Relaxed point defects in InP (F-43m)

Each is one defect in a periodic cell, named by the atoms that it adds and removes. Nearby atoms may have rearranged, and its site needn't be the most stable one. Unless it was free, the lattice is the bulk crystal's, which may come from another functional.

One interstitial O atom (In32OP32), relaxed in r2SCAN+rVV10 with the lattice free:
65
Lattice="-0.0305 0.0424 -11.813 11.776 -0.0305 0.0305 11.776 -11.8011 -11.74" pbc="T T T"
P 13.327 -10.314 -21.953
In 20.573 -11.768 -20.568
In 11.75 -8.834 -20.598
P 16.22 -10.295 -19.08
P 22.061 -10.331 -19.086
P 13.233 -7.356 -19.138
In 20.552 -8.83 -17.678
In 14.694 -8.842 -17.648
P 10.218 -7.206 -16.341
P 13.21 -10.289 -16.16
P 19.116 -10.306 -16.169
P 16.168 -7.365 -16.183
P 13.233 -4.409 -16.191
In 11.705 -8.636 -14.911
In 14.666 -11.774 -14.657
In 20.575 -11.801 -14.707
In 17.626 -8.846 -14.701
In 14.694 -5.899 -14.705
In 8.776 -5.839 -14.748
In 11.75 -2.949 -14.713
P 10.205 -10.067 -13.48
P 13.21 -7.387 -13.259
P 7.34 -7.348 -13.272
P 4.444 -4.437 -13.283
P 16.19 -10.34 -13.207
P 10.284 -4.431 -13.247
P 13.327 -1.594 -13.234
O 11.504 -10.707 -12.84
In 14.666 -8.89 -11.773
In 8.799 -8.809 -11.776
In 11.765 -5.909 -11.768
In 17.658 -5.931 -11.752
In 3.01 -3.006 -11.779
In 8.797 -2.949 -11.81
In 5.861 0.022 -11.798
In 0.291 -0.253 -11.524
P 19.141 -10.344 -10.256
P 10.318 -7.399 -10.281
P 16.162 -7.405 -10.304
P 7.357 -4.428 -10.309
P 13.243 -4.444 -10.282
P 4.426 -1.474 -10.303
P 10.245 -1.498 -10.278
In 17.644 -8.864 -8.815
In 8.837 -5.905 -8.836
In 14.72 -5.925 -8.81
In 11.766 -2.954 -8.822
In 5.899 -2.949 -8.828
In 3.01 0.002 -8.771
P 4.411 -4.416 -7.361
P 10.29 -4.403 -7.373
P 1.467 -1.464 -7.363
P 19.118 -7.395 -7.342
P 7.357 -1.468 -7.348
In 5.881 -5.893 -5.883
In 11.804 -5.841 -5.935
In 2.944 -2.936 -5.882
In 8.837 -2.941 -5.871
In -0.011 0.022 -5.898
In 5.882 0.006 -5.876
P 7.342 -4.404 -4.412
P 10.318 -1.496 -4.378
P 4.386 -1.442 -4.402
In 5.868 -2.931 -2.943
P 7.365 -1.49 -1.463
